Relaxed surfaces of PtNi2Ir2 (I4/mmm)

Miller indices refer to the conventional cell with roughly a = 2.7 Å, c = 18.1 Å. A slab's termination, or an adsorbate's site, needn't be the most stable one. Unless it was free, the lattice is the bulk crystal's, which may come from another functional.

A (001) slab (2 Ir, 2 Ni and 1 Pt atoms), relaxed in RPBE with the first atom held:
5
Lattice="2.7213 0 0 0 2.7213 0 0 0 21.6407" pbc="T T F"
Ir 0 0 10.803
Pt 0 0 7.202
Ni 1.361 1.361 9.019
Ir 1.361 1.361 12.712
Ni 0 0 14.396

A (001) slab with N added as an adsorbate (8 Ir, 1 N, 8 Ni and 4 Pt atoms), relaxed in RPBE with the first 12 atoms held:
21
Lattice="5.4426 0 0 0 5.4426 0 0 0 21.6407" pbc="T T F"
Pt 0 0 5.952
Pt 2.721 0 5.952
Pt 0 2.721 5.952
Pt 2.721 2.721 5.952
Ni 1.361 1.361 7.769
Ni 4.082 1.361 7.769
Ni 1.361 4.082 7.769
Ni 4.082 4.082 7.769
Ir 0 0 9.553
Ir 2.721 0 9.553
Ir 0 2.721 9.553
Ir 2.721 2.721 9.553
Ir 1.361 1.361 11.386
Ir 4.082 1.361 11.44
Ir 1.361 4.082 11.44
Ir 4.082 4.082 11.538
Ni 0.045 0.045 13.233
Ni 2.677 0.045 13.233
Ni 0.045 2.677 13.233
Ni 2.677 2.677 13.233
N 1.361 1.361 13.61

A (001) slab with O added as an adsorbate (8 Ir, 8 Ni, 1 O and 4 Pt atoms), relaxed in RPBE with the first 12 atoms held:
21
Lattice="5.4426 0 0 0 5.4426 0 0 0 21.6407" pbc="T T F"
Pt 0 0 5.952
Pt 2.721 0 5.952
Pt 0 2.721 5.952
Pt 2.721 2.721 5.952
Ni 1.361 1.361 7.769
Ni 4.082 1.361 7.769
Ni 1.361 4.082 7.769
Ni 4.082 4.082 7.769
Ir 0 0 9.553
Ir 2.721 0 9.553
Ir 0 2.721 9.553
Ir 2.721 2.721 9.553
Ir 1.361 1.361 11.343
Ir 4.082 1.361 11.456
Ir 1.361 4.082 11.456
Ir 4.082 4.082 11.632
Ni 0.09 0.09 13.223
Ni 2.632 0.09 13.223
Ni 0.09 2.632 13.223
Ni 2.632 2.632 13.223
O 1.361 1.361 14.131

A (001) slab with O added as an adsorbate (8 Ir, 8 Ni, 1 O and 4 Pt atoms), relaxed in RPBE with the first 12 atoms held:
21
Lattice="5.4426 0 0 0 5.4426 0 0 0 21.6407" pbc="T T F"
Pt 0 0 5.952
Pt 2.721 0 5.952
Pt 0 2.721 5.952
Pt 2.721 2.721 5.952
Ni 1.361 1.361 7.769
Ni 4.082 1.361 7.769
Ni 1.361 4.082 7.769
Ni 4.082 4.082 7.769
Ir 0 0 9.553
Ir 2.721 0 9.553
Ir 0 2.721 9.553
Ir 2.721 2.721 9.553
Ir 1.367 4.082 11.431
Ir 4.076 4.082 11.431
Ir 1.337 1.361 11.494
Ir 4.105 1.361 11.494
Ni 2.721 0.012 13.138
Ni 2.721 2.709 13.138
Ni 0 2.739 13.283
Ni 0 5.425 13.283
O 0 4.082 14.44
